Relaxed surfaces of Sr2MgSi2O7 (P-421m)

Miller indices refer to the conventional cell with roughly a = 8.0 Å, c = 5.2 Å. A slab's termination, or an adsorbate's site, needn't be the most stable one. Unless it was free, the lattice is the bulk crystal's, which may come from another functional.

A (101) slab (6 Mg, 42 O, 12 Si and 12 Sr atoms), relaxed in r2SCAN with the first 34 atoms held:
72
Lattice="8.0133 0 0 0 9.5325 0 0 0 29.6753" pbc="T T F"
Si 2.894 4.501 11.941
O 6.892 2.455 12.04
O 3.371 2.95 12.069
O 5.128 7.247 12.08
Sr 6.688 9.267 12.334
Sr 2.681 8.083 13.001
O 1.121 0.57 13.255
O 7.377 4.868 13.266
O 2.885 5.362 13.295
Si 6.901 3.316 13.394
O 4.642 0.392 13.717
Mg 4.007 2.225 13.753
O 5.528 3.313 14.268
Sr 5.332 5.855 14.436
O 0 2.68 14.46
Si 1.112 1.447 14.598
O 6.492 8.37 14.718
O 2.485 2.244 14.957
Si 5.119 9.167 15.077
Sr 1.325 4.759 15.239
O 4.007 7.934 15.215
O 1.521 7.301 15.407
Mg 0 8.389 15.923
O 0.636 0.69 15.958
Si 2.894 7.297 16.282
O 5.128 0.511 16.421
O 6.892 5.252 16.38
O 3.371 5.746 16.409
Sr 6.688 2.531 16.675
Sr 2.681 1.347 17.341
O 1.121 3.367 17.595
O 7.377 7.664 17.607
O 2.885 8.159 17.635
Si 6.901 6.113 17.734
O 6.5 9.23 7.82
Sr 6.895 6.956 8.119
O 7.326 2.147 9.009
O 0.997 7.307 8.952
Si 6.765 0.645 9.066
O 4.804 7.19 9.389
Mg 4.087 8.91 9.608
O 5.383 0.702 10.009
O 7.857 9.415 10.132
Si 1.04 8.238 10.224
Sr 5.476 3.154 10.275
O 6.506 5.549 10.37
O 2.404 9.122 10.477
Si 5.12 6.347 10.734
Sr 1.153 1.993 10.944
O 4.007 5.139 10.88
O 1.467 4.412 11.188
Mg 0.045 5.636 11.57
O 0.663 7.498 11.64
O 4.67 3.116 18.036
Mg 4.052 4.978 18.106
O 5.474 6.202 18.487
Sr 5.159 8.62 18.731
O 0.001 5.475 18.796
Si 1.113 4.267 18.941
O 6.411 1.492 19.198
O 2.499 5.065 19.305
Sr 1.47 7.46 19.4
O 3.851 1.199 19.543
Si 5.047 2.376 19.451
O 1.376 0.379 19.667
Mg 0.08 1.704 20.068
O 0.797 3.423 20.286
Si 2.758 0.437 20.609
O 5.004 3.306 20.723
O 3.319 8.467 20.666
Sr 2.889 3.658 21.557
O 2.493 1.384 21.855

A (001) slab (4 Mg, 28 O, 8 Si and 8 Sr atoms), relaxed in r2SCAN:
48
Lattice="8.0133 0 0 0 8.0133 0 0 0 25.6449" pbc="T T F"
Sr 2.757 1.25 8.138
Sr 5.256 6.763 8.138
O 5.046 1.04 8.935
O 2.967 6.974 8.935
O 0.736 1.474 9.259
O 2.532 3.271 9.259
O 5.481 4.742 9.259
O 7.277 6.539 9.259
O 0 4.007 9.38
Si 1.079 2.928 9.94
Si 6.934 5.086 9.94
Mg 0 0 10.252
Mg 4.007 4.007 10.252
Si 5.124 1.118 10.547
Si 2.889 6.896 10.547
O 4.007 0 11.107
O 6.497 0.647 11.259
O 4.653 2.49 11.259
O 3.36 5.523 11.259
O 1.517 7.367 11.259
O 1.104 2.902 11.557
O 6.909 5.111 11.557
Sr 6.696 2.689 12.765
Sr 1.317 5.324 12.765
Sr 2.689 1.317 12.88
Sr 5.324 6.696 12.88
O 5.111 1.104 14.088
O 2.902 6.909 14.088
O 0.647 1.517 14.386
O 2.49 3.36 14.386
O 5.523 4.653 14.386
O 7.367 6.497 14.386
O 0 4.007 14.538
Si 1.118 2.889 15.098
Si 6.896 5.124 15.098
Mg 0 0 15.393
Mg 4.007 4.007 15.393
Si 5.086 1.079 15.705
Si 2.928 6.934 15.705
O 4.007 0 16.265
O 6.539 0.736 16.386
O 4.742 2.532 16.386
O 3.271 5.481 16.386
O 1.474 7.277 16.386
O 1.04 2.967 16.71
O 6.974 5.046 16.71
Sr 6.763 2.757 17.507
Sr 1.25 5.256 17.507

A (102) slab (10 Mg, 70 O, 20 Si and 20 Sr atoms), relaxed in r2SCAN with the first 66 atoms held:
120
Lattice="8.0133 0 0 0 16.8376 0 0 0 30.4815" pbc="T T F"
Si 6.901 8.127 12.104
O 6.492 3.458 12.229
Mg 4.007 6.98 12.169
O 7.377 9.659 12.381
O 2.885 10.13 12.536
O 1.521 2.247 12.619
O 4.007 2.908 12.597
Sr 6.688 14.15 12.614
Si 5.119 4.136 12.781
Si 1.112 6.01 12.786
O 5.528 7.899 12.948
O 6.892 0.017 13.031
O 0 7.238 12.97
Sr 2.681 12.834 12.953
O 3.371 0.487 13.186
O 2.485 6.688 13.338
Mg 0 3.166 13.398
Si 2.894 2.019 13.463
O 1.121 14.72 13.719
Sr 5.332 10.311 13.766
O 0.636 4.928 13.905
O 4.642 14.429 14.119
O 5.128 4.637 14.305
Sr 1.325 9.045 14.259
Si 6.901 0.5 14.561
Mg 4.007 16.19 14.626
O 6.492 12.668 14.687
O 7.377 2.032 14.838
O 2.885 2.502 14.993
Sr 6.688 6.522 15.071
O 1.521 11.458 15.076
O 4.007 12.119 15.054
Si 5.119 13.346 15.238
Si 1.112 15.221 15.243
O 5.528 0.272 15.405
Sr 2.681 5.207 15.41
O 0 16.448 15.427
O 6.892 9.227 15.488
O 3.371 9.698 15.644
O 2.485 15.899 15.795
Si 2.894 11.229 15.92
Mg 0 12.377 15.855
Sr 5.332 2.684 16.223
O 1.121 7.093 16.176
O 0.636 14.139 16.362
O 4.642 6.801 16.577
Sr 1.325 1.418 16.716
O 5.128 13.847 16.763
Si 6.901 9.71 17.018
O 6.492 5.041 17.144
Mg 4.007 8.563 17.084
O 7.377 11.242 17.295
O 1.521 3.831 17.534
O 4.007 4.492 17.511
O 2.885 11.713 17.45
Sr 6.688 15.733 17.529
Si 5.119 5.719 17.695
Si 1.112 7.593 17.7
O 6.892 1.6 17.946
O 0 8.821 17.884
O 5.528 9.482 17.862
Sr 2.681 14.417 17.867
O 3.371 2.07 18.101
Mg 0 4.749 18.312
O 2.485 8.271 18.252
Si 2.894 3.602 18.378
Sr 6.917 13.075 7.938
O 6.689 15.377 8.191
O 1.013 13.125 8.901
O 4.691 12.852 8.951
Sr 1.243 7.587 9.73
Si 6.802 15.91 9.672
O 6.596 11.334 9.785
O 7.311 0.554 10.07
Si 5.088 11.786 10.117
O 1.512 9.834 10.235
O 4.119 10.482 10.184
Mg 4.161 14.248 10.168
Si 1.042 13.72 10.355
Sr 6.83 5.113 10.483
O 5.395 15.671 10.541
O 6.972 7.54 10.601
O 7.873 14.907 10.551
O 3.259 8.073 10.785
Mg 0.05 10.891 10.927
O 2.393 14.505 10.862
Si 2.957 9.675 10.982
O 1.046 5.59 11.232
Sr 5.412 1.07 11.51
O 4.892 12.655 11.52
O 0.646 12.654 11.551
O 4.816 5.288 11.678
Sr 1.161 16.698 11.826
Sr 5.168 11.869 18.655
O 0.809 6.442 18.803
O 4.652 15.913 18.931
Sr 1.405 10.659 18.971
O 0.885 15.912 18.961
O 5.053 6.139 19.25
Si 6.964 2.054 19.5
Mg 4.056 0.839 19.555
O 6.4 14.062 19.619
O 7.265 3.656 19.696
O 2.966 4.189 19.88
O 1.388 12.896 19.941
O 3.866 13.66 19.93
Sr 2.823 6.616 19.999
Si 5.049 14.847 20.126
O 5.518 1.896 20.246
O 0.112 1.247 20.298
Mg 0.154 14.319 20.314
O 3.304 11.175 20.412
Si 1.081 16.781 20.365
O 2.589 0.395 20.697
Sr 5.25 4.143 20.751
Si 2.795 12.657 20.809
O 0.684 15.715 21.531
O 5.02 15.442 21.58
O 2.682 13.19 22.29
Sr 2.911 15.492 22.544

A (201) slab (8 Mg, 56 O, 16 Si and 16 Sr atoms), relaxed in r2SCAN with the first 48 atoms held:
96
Lattice="8.0133 0 0 0 13.0705 0 0 0 30.0767" pbc="T T F"
O 2.885 12.588 11.982
O 7.377 12.112 12.119
O 6.492 2.827 12.326
Si 5.119 3.698 12.4
Si 6.901 10.691 12.755
Sr 5.332 0.361 12.895
O 4.007 2.58 12.94
O 0.636 4.986 12.881
Sr 6.688 6.96 12.945
O 1.521 2.047 13.331
O 5.128 4.971 13.376
Mg 0 3.245 13.456
O 1.121 8.054 13.535
Mg 4.007 9.78 13.456
O 5.528 10.978 13.58
Sr 2.681 6.065 13.966
O 4.642 8.039 14.031
O 0 10.445 13.971
Sr 1.325 12.664 14.016
Si 2.894 2.334 14.157
Si 1.112 9.327 14.512
O 2.485 10.198 14.585
O 3.371 0.913 14.792
O 6.892 0.437 14.929
O 2.885 3.596 15.148
O 7.377 3.12 15.285
O 6.492 6.906 15.492
Si 5.119 7.777 15.565
Si 6.901 1.699 15.92
O 0.636 9.065 16.046
Sr 5.332 4.44 16.061
O 4.007 6.659 16.105
Sr 6.688 11.039 16.11
O 1.521 6.126 16.496
O 5.128 9.05 16.541
Mg 4.007 0.789 16.621
Mg 0 7.324 16.621
O 5.528 1.987 16.746
O 1.121 12.133 16.701
O 0 1.453 17.137
Sr 2.681 10.144 17.132
Sr 1.325 3.673 17.182
O 4.642 12.118 17.196
Si 2.894 6.413 17.322
Si 1.112 0.336 17.677
O 2.485 1.207 17.75
O 3.371 4.992 17.957
O 6.892 4.516 18.095
O 5.152 1.013 8.141
O 5.843 5.416 8.984
O 7.205 7.98 9.071
O 6.355 11.886 9.268
Si 5.146 13.011 9.309
Sr 6.291 2.907 9.504
O 3.846 11.923 9.57
Si 6.553 6.663 9.714
Sr 5.427 9.573 9.755
Mg 4.141 5.686 10.307
O 1.509 10.934 10.258
Mg 7.875 11.802 10.32
O 0.979 3.686 10.496
O 5.152 0.897 10.636
O 5.328 7.183 10.73
O 7.761 6.132 10.77
Sr 1.154 8.481 10.798
Sr 2.762 1.952 10.899
O 4.501 3.904 10.904
Si 2.948 11.404 10.872
O 2.328 6.033 11.067
Si 0.974 5.096 11.263
O 3.578 9.999 11.47
O 6.988 9.5 11.688
O 2.982 7.605 18.389
O 7.584 7.105 18.607
Si 4.981 12.008 18.814
O 6.334 11.071 19.01
O 0.495 0.13 19.172
Sr 6.769 2.082 19.178
Si 6.955 5.7 19.205
Sr 5.161 8.623 19.278
O 1.322 9.921 19.347
O 3.755 10.972 19.306
O 1.145 3.137 19.44
O 4.985 0.348 19.581
Mg 3.869 5.302 19.757
O 5.516 6.17 19.818
Mg 0.135 11.418 19.77
Sr 1.42 7.531 20.322
Si 2.547 10.441 20.363
O 7.853 5.181 20.507
Sr 2.285 1.127 20.573
Si 1.139 4.093 20.767
O 2.348 5.219 20.808
O 3.198 9.125 21.006
O 1.836 11.688 21.092
O 1.146 3.02 21.936
